Relaxed structures: Ibam Ba2ZnAs2(110) on I-42d CuGaSe2(101)

2 cells of Ba2ZnAs2(110) on 3 of CuGaSe2(101), with [001] along [11-1]; the film is strained by +3.9% and +1.2% in the plane and −1.5% along its normal. The learned potential PET-MAD placed the film on the substrate, for up to three pairs of terminations. DFT then relaxed up to 6 Å on each side of the interface, with the rest of the substrate held and the rest of the film rigid, and the same atoms of each slab alone.

The interface (32 As, 32 Ba, 30 Cu, 30 Ga, 60 Se and 16 Zn atoms), relaxed in r2SCAN+rVV10:
200
Lattice="-2.7971 6.1885 0 -13.9858 -6.1885 0 0 0 61.44" pbc="T T F"
Se -15.368 -0.883 6.557
Se -9.774 -0.883 6.557
Se -4.179 -0.883 6.557
Se -12.672 -3.274 7.568
Se -9.874 2.914 7.568
Se -4.28 2.914 7.568
Ga -14.379 0.838 7.745
Ga -8.784 0.838 7.745
Ga -3.19 0.838 7.745
Ga -11.201 -1.532 8.342
Ga -5.606 -1.532 8.342
Ga -2.809 4.657 8.342
Se -12.502 0.423 9.121
Se -6.907 0.423 9.121
Se -1.313 0.423 9.121
Cu -13.873 -3.852 9.561
Cu -11.076 2.336 9.561
Cu -5.482 2.336 9.561
Se -15.382 -2.083 10.258
Se -9.787 -2.083 10.258
Se -6.99 4.105 10.258
Cu -14.018 -0.21 10.874
Cu -8.424 -0.21 10.874
Cu -2.829 -0.21 10.874
Se -12.592 -4.522 11.492
Se -9.795 1.666 11.492
Se -4.201 1.666 11.492
Ga -11.189 -2.662 12.133
Ga -8.392 3.527 12.133
Ga -2.797 3.527 12.133
Se -12.609 -0.798 12.757
Se -7.015 -0.798 12.757
Se -4.217 5.39 12.757
Ga -13.986 -5.124 13.381
Ga -11.189 1.065 13.381
Ga -5.594 1.065 13.381
Se -9.79 -3.251 14.024
Se -6.993 2.938 14.024
Se -1.399 2.938 14.024
Cu -13.986 -1.397 14.628
Cu -8.392 -1.397 14.628
Cu -5.594 4.791 14.628
Se -15.363 0.466 15.252
Se -9.768 0.466 15.252
Se -4.174 0.466 15.252
Cu -11.189 -3.859 15.876
Cu -8.392 2.329 15.876
Cu -2.797 2.329 15.876
Se -12.587 -2.006 16.48
Se -6.993 -2.006 16.48
Se -4.196 4.183 16.48
Ga -11.189 -0.133 17.124
Ga -5.594 -0.133 17.124
Ga -2.797 6.055 17.124
Se -12.609 1.73 17.747
Se -7.014 1.73 17.747
Se -1.42 1.73 17.747
Ga -13.986 -2.595 18.371
Ga -8.392 -2.595 18.371
Ga -5.594 3.593 18.371
Se -15.384 -0.722 19.014
Se -9.79 -0.722 19.014
Se -4.196 -0.722 19.014
Cu -13.986 1.131 19.619
Cu -8.392 1.131 19.619
Cu -2.797 1.131 19.619
Se -12.566 -3.194 20.242
Se -9.768 2.994 20.242
Se -4.174 2.994 20.242
Cu -11.189 -1.331 20.866
Cu -5.594 -1.331 20.866
Cu -2.797 4.858 20.866
Se -12.587 0.523 21.471
Se -6.993 0.523 21.471
Se -1.399 0.523 21.471
Ga -13.986 -3.793 22.114
Ga -11.189 2.396 22.114
Ga -5.594 2.396 22.114
Se -15.406 -1.93 22.738
Se -9.812 -1.93 22.738
Se -7.014 4.259 22.738
Ga -13.986 -0.066 23.361
Ga -8.392 -0.066 23.361
Ga -2.797 -0.066 23.361
Se -12.587 -4.382 24.004
Se -9.79 1.806 24.004
Se -4.196 1.806 24.004
Cu -11.189 -2.529 24.609
Cu -8.392 3.66 24.609
Cu -2.797 3.66 24.609
Se -12.566 -0.665 25.233
Se -6.971 -0.665 25.233
Se -4.174 5.523 25.233
Cu -11.244 1.221 25.789
Cu -5.616 1.188 25.868
Cu -13.916 -5.017 25.97
Se -6.987 3.072 26.402
Se -15.351 -3.119 26.474
Se -9.813 -3.146 26.455
Ga -13.909 -1.294 27.147
Ga -8.4 -1.303 27.091
Ga -5.58 4.9 27.093
Se -9.864 0.537 27.584
Se -4.084 0.673 27.625
Se -15.235 0.645 27.887
Ga -8.438 2.391 28.212
Ga -2.765 2.58 28.382
Ga -10.876 -3.685 28.576
Cu -6.086 0.208 28.606
Se -6.983 -1.908 28.979
Se -12.55 -1.918 29.078
Se -4.253 4.398 29.069
Cu -11.473 0.223 29.253
Cu -0.28 0.367 29.302
Se -7.287 1.583 30.06
Se -9.402 -4.064 30.428
Se -1.759 1.819 30.395
Cu -5.751 3.377 30.561
Cu -13.555 -3.589 30.733
Cu -7.98 -2.019 31.288
Ba -13.962 -0.245 31.678
Ba -4.793 -0.049 31.683
As -12.264 -3.16 32.606
As -6.362 3.217 32.786
Ba -9.454 1.583 32.959
As -7.453 -1.193 33.445
Ba -1.169 1.672 33.599
As -15.965 -1.097 34.005
Zn -6.414 1.224 34.278
Zn -12.062 -4.988 34.42
Zn -13.508 -1.854 34.435
Zn -5.095 -1.91 34.386
As -12.375 0.462 34.776
As -4.078 0.428 34.967
Ba -10.305 -2.347 35.094
Ba -4.702 3.852 35.388
As -7.844 2.38 36.11
As -13.317 -3.663 36.296
Ba -14.84 -0.608 37.047
Ba -6.449 -0.608 37.047
Ba -10.598 1.252 37.718
Ba -2.206 1.252 37.718
As -9.284 -1.856 38.529
As -3.69 4.332 38.529
Ba -12.282 -3.188 39.415
Ba -6.688 3 39.415
As -12.998 0.155 39.848
As -4.607 0.155 39.848
Zn -9.181 -3.677 40.386
Zn -10.553 -0.586 40.41
Zn -2.161 -0.586 40.41
Zn -3.587 2.511 40.386
As -9.532 1.771 40.944
As -1.141 1.771 40.944
Ba -15.844 -1.074 41.38
Ba -7.452 -1.074 41.38
As -10.455 -2.407 42.264
As -4.86 3.781 42.264
Ba -11.934 0.677 43.077
Ba -3.543 0.678 43.077
Ba -13.286 -3.651 43.748
Ba -7.692 2.538 43.748
As -14.77 -0.571 44.56
As -6.379 -0.571 44.56
Ba -9.376 -1.902 45.445
Ba -3.782 4.286 45.445
As -10.092 1.441 45.878
As -1.701 1.441 45.878
Zn -13.241 -5.489 46.44
Zn -14.667 -2.392 46.416
Zn -6.276 -2.392 46.416
Zn -7.647 0.7 46.44
As -12.221 -3.132 46.975
As -6.627 3.057 46.975
Ba -12.938 0.212 47.41
Ba -4.547 0.212 47.41
As -15.941 -1.122 48.294
As -7.549 -1.121 48.294
Ba -14.623 -4.225 49.107
Ba -9.029 1.963 49.107
Ba -10.381 -2.365 49.778
Ba -4.786 3.823 49.778
As -11.854 0.714 50.556
As -3.463 0.714 50.556
Ba -14.94 -0.66 51.613
Ba -6.549 -0.66 51.613
As -12.825 -3.454 51.959
As -7.231 2.734 51.959
Zn -10.344 -4.266 52.39
Zn -11.809 -1.06 52.376
Zn -3.417 -1.06 52.376
Zn -4.75 1.922 52.39
As -9.382 -1.897 52.962
As -3.788 4.291 52.962
Ba -10.111 1.474 53.386
Ba -1.72 1.474 53.386
As -12.995 0.197 54.277
As -4.604 0.197 54.277
Ba -11.607 -2.895 54.933
Ba -6.013 3.294 54.933

The strained slab of Ibam Ba2ZnAs2(110) alone (32 As, 32 Ba and 16 Zn atoms), relaxed in r2SCAN+rVV10:
80
Lattice="-2.7971 6.1885 0 -13.9858 -6.1885 0 0 0 38.4" pbc="T T F"
Ba -13.566 -0.079 7.681
Ba -5.18 -0.068 7.681
As -12.191 -3.174 8.326
As -6.598 3.016 8.326
Ba -9.472 1.743 9.242
Ba -1.075 1.733 9.242
As -15.804 -1.084 9.648
As -7.415 -1.081 9.648
Zn -12.037 -4.912 10.213
Zn -13.379 -1.909 10.226
Zn -4.986 -1.903 10.224
Zn -6.449 1.279 10.215
As -12.337 0.48 10.653
As -3.948 0.483 10.653
Ba -10.252 -2.323 10.974
Ba -4.657 3.863 10.974
As -13.326 -3.691 12.066
As -7.735 2.501 12.066
Ba -14.8 -0.615 12.836
Ba -6.408 -0.615 12.836
Ba -10.557 1.246 13.507
Ba -2.166 1.246 13.507
As -9.244 -1.863 14.319
As -3.65 4.326 14.319
Ba -12.242 -3.195 15.204
Ba -6.647 2.994 15.204
As -12.958 0.149 15.637
As -4.566 0.149 15.637
Zn -9.141 -3.684 16.175
Zn -10.512 -0.592 16.199
Zn -2.121 -0.592 16.199
Zn -3.547 2.505 16.175
As -9.492 1.764 16.734
As -1.1 1.764 16.734
Ba -15.803 -1.08 17.169
Ba -7.412 -1.08 17.169
As -10.414 -2.414 18.053
As -4.82 3.775 18.053
Ba -11.894 0.671 18.866
Ba -3.503 0.671 18.866
Ba -13.246 -3.657 19.537
Ba -7.652 2.531 19.537
As -14.73 -0.577 20.349
As -6.339 -0.577 20.349
Ba -9.336 -1.909 21.234
Ba -3.742 4.279 21.234
As -10.052 1.435 21.667
As -1.661 1.435 21.667
Zn -13.201 -5.495 22.229
Zn -14.627 -2.398 22.205
Zn -6.236 -2.398 22.205
Zn -7.607 0.693 22.229
As -12.181 -3.138 22.764
As -6.586 3.05 22.764
Ba -12.898 0.205 23.2
Ba -4.506 0.205 23.2
As -15.9 -1.128 24.083
As -7.509 -1.128 24.083
Ba -14.583 -4.232 24.896
Ba -8.989 1.957 24.896
Ba -10.34 -2.371 25.567
Ba -4.746 3.817 25.567
As -11.814 0.707 26.345
As -3.422 0.707 26.345
Ba -14.9 -0.666 27.402
Ba -6.508 -0.666 27.402
As -12.785 -3.461 27.748
As -7.19 2.728 27.748
Zn -10.303 -4.273 28.179
Zn -11.769 -1.067 28.165
Zn -3.377 -1.067 28.165
Zn -4.709 1.916 28.179
As -9.342 -1.904 28.752
As -3.748 4.285 28.752
Ba -10.071 1.467 29.175
Ba -1.679 1.467 29.175
As -12.955 0.19 30.066
As -4.563 0.19 30.066
Ba -11.567 -2.901 30.722
Ba -5.973 3.287 30.722

The interface (32 As, 32 Ba, 30 Cu, 30 Ga, 60 Se and 16 Zn atoms), relaxed in r2SCAN+rVV10:
200
Lattice="-2.7971 6.1885 0 -13.9858 -6.1885 0 0 0 64" pbc="T T F"
Se -12.968 1.667 7.772
Se -7.374 1.667 7.772
Se -1.78 1.667 7.772
Cu -14.066 -5.806 8.463
Cu -11.269 0.382 8.463
Cu -5.675 0.382 8.463
Cu -14.308 -3.24 9.058
Cu -8.714 -3.24 9.058
Cu -5.917 2.949 9.058
Se -15.28 -0.962 9.355
Se -9.686 -0.962 9.355
Se -4.092 -0.962 9.355
Ga -13.901 1.01 9.864
Ga -8.307 1.01 9.864
Ga -2.712 1.01 9.864
Se -12.566 -3.348 10.609
Se -9.768 2.841 10.609
Se -4.174 2.84 10.609
Ga -11.184 -1.436 11.205
Ga -5.59 -1.436 11.205
Ga -2.793 4.752 11.205
Se -12.591 0.419 11.844
Se -6.996 0.419 11.844
Se -1.402 0.419 11.844
Cu -13.991 -3.923 12.447
Cu -11.194 2.265 12.447
Cu -5.6 2.265 12.447
Se -15.363 -2.063 13.071
Se -9.768 -2.063 13.071
Se -6.971 4.126 13.071
Cu -13.986 -0.2 13.694
Cu -8.392 -0.199 13.694
Cu -2.797 -0.199 13.694
Se -12.587 -4.535 14.299
Se -9.79 1.654 14.299
Se -4.196 1.654 14.299
Ga -11.189 -2.662 14.942
Ga -8.392 3.527 14.942
Ga -2.797 3.527 14.942
Se -12.609 -0.798 15.566
Se -7.015 -0.798 15.566
Se -4.217 5.39 15.566
Ga -13.986 -5.124 16.189
Ga -11.189 1.065 16.189
Ga -5.594 1.065 16.189
Se -9.79 -3.251 16.833
Se -6.993 2.938 16.833
Se -1.399 2.938 16.833
Cu -13.986 -1.397 17.437
Cu -8.392 -1.397 17.437
Cu -5.594 4.791 17.437
Se -15.363 0.466 18.061
Se -9.768 0.466 18.061
Se -4.174 0.466 18.061
Cu -11.189 -3.859 18.685
Cu -8.392 2.329 18.685
Cu -2.797 2.329 18.685
Se -12.587 -2.006 19.289
Se -6.993 -2.006 19.289
Se -4.196 4.183 19.289
Ga -11.189 -0.133 19.932
Ga -5.594 -0.133 19.932
Ga -2.797 6.055 19.932
Se -12.609 1.73 20.556
Se -7.014 1.73 20.556
Se -1.42 1.73 20.556
Ga -13.986 -2.595 21.18
Ga -8.392 -2.595 21.18
Ga -5.594 3.593 21.18
Se -15.384 -0.722 21.823
Se -9.79 -0.722 21.823
Se -4.196 -0.722 21.823
Cu -13.986 1.131 22.427
Cu -8.392 1.131 22.427
Cu -2.797 1.131 22.427
Se -12.566 -3.194 23.051
Se -9.768 2.994 23.051
Se -4.174 2.994 23.051
Cu -11.189 -1.331 23.675
Cu -5.594 -1.331 23.675
Cu -2.797 4.858 23.675
Se -12.587 0.523 24.279
Se -6.993 0.523 24.279
Se -1.399 0.523 24.279
Ga -13.986 -3.793 24.922
Ga -11.189 2.396 24.922
Ga -5.594 2.396 24.922
Se -15.406 -1.93 25.546
Se -9.812 -1.93 25.546
Se -7.014 4.259 25.546
Ga -13.986 -0.066 26.17
Ga -8.392 -0.066 26.17
Ga -2.797 -0.066 26.17
Se -12.567 -4.356 26.812
Se -9.779 1.811 26.814
Se -4.152 1.84 26.772
Cu -11.198 -2.492 27.437
Cu -2.666 3.591 27.512
Cu -8.358 3.63 27.604
Se -3.964 5.599 27.853
Se -6.986 -0.614 28.034
Se -12.552 -0.623 28.054
Cu -5.592 1.229 28.549
Cu -11.196 1.339 28.742
Cu -13.835 -4.918 28.799
Se -9.859 -3.077 29.344
Se -1.444 2.941 29.446
Se -6.746 3.164 29.362
Ga -2.549 -0.915 29.707
Ga -8.522 -1.138 29.845
Ga -13.935 -1.407 29.932
Ga -9.138 2.867 29.93
Se -4.215 0.68 30.392
Se -15.184 0.553 30.581
Se -9.843 0.673 30.634
Ga -10.956 -3.876 31.494
Ga -2.985 2.52 31.521
Se -3.944 4.787 31.585
Se -7.19 -1.875 31.713
Se -12.766 -2.212 31.841
Ba -4.075 -1.733 32.528
Ba -10.544 -0.719 33.499
Ba -13.71 -5.014 33.594
As -9.915 -4.309 33.709
As -3.287 1.954 33.904
Ba -6.343 0.646 34.982
As -12.933 -2.179 35.426
Zn -4.642 3.514 35.544
As -7.179 3.942 35.494
Zn -3.053 0.057 35.563
Zn -13.193 0.195 35.638
Zn -10.635 -3.005 35.739
As -9.027 -0.656 36.306
As -3.541 5.673 36.284
Ba -10.11 2.727 36.559
Ba -1.639 2.976 36.76
As -4.471 1.525 37.425
As -13.012 1.587 37.642
Ba -11.62 -1.49 38.38
Ba -6.026 4.698 38.38
Ba -15.769 0.37 39.05
Ba -7.378 0.37 39.05
As -14.456 -2.739 39.862
As -8.862 3.45 39.862
Ba -11.859 2.118 40.748
Ba -3.468 2.118 40.748
As -9.778 -0.727 41.181
As -4.184 5.462 41.181
Zn -14.353 -4.56 41.718
Zn -15.724 -1.468 41.743
Zn -7.333 -1.468 41.743
Zn -8.759 1.629 41.718
As -14.704 0.889 42.277
As -6.312 0.889 42.277
Ba -12.624 -1.956 42.713
Ba -7.03 4.232 42.713
As -10.032 2.899 43.596
As -1.641 2.899 43.596
Ba -8.715 -0.205 44.41
Ba -3.12 5.984 44.41
Ba -12.864 1.655 45.081
Ba -4.472 1.655 45.081
As -11.55 -1.453 45.893
As -5.956 4.736 45.893
Ba -14.548 -2.785 46.778
Ba -8.954 3.404 46.778
As -15.264 0.559 47.211
As -6.872 0.559 47.211
Zn -11.447 -3.274 47.749
Zn -5.853 2.914 47.749
Zn -12.819 -0.183 47.773
Zn -4.427 -0.183 47.773
As -11.798 2.174 48.308
As -3.407 2.174 48.308
Ba -9.718 -0.67 48.743
Ba -4.124 5.518 48.743
As -12.721 -2.004 49.627
As -7.127 4.185 49.627
Ba -14.2 1.081 50.44
Ba -5.809 1.081 50.44
Ba -9.958 2.941 51.111
Ba -1.566 2.941 51.111
As -8.634 -0.169 51.889
As -3.04 6.02 51.889
Ba -11.72 -1.542 52.946
Ba -6.126 4.646 52.946
As -12.402 1.852 53.292
As -4.011 1.852 53.292
Zn -8.589 -1.943 53.709
Zn -9.921 1.04 53.723
Zn -1.53 1.04 53.723
Zn -2.995 4.246 53.709
As -14.554 -2.78 54.295
As -8.96 3.409 54.295
Ba -15.283 0.592 54.719
Ba -6.891 0.591 54.719
As -9.775 -0.686 55.61
As -4.181 5.503 55.61
Ba -11.184 2.411 56.266
Ba -2.793 2.411 56.266
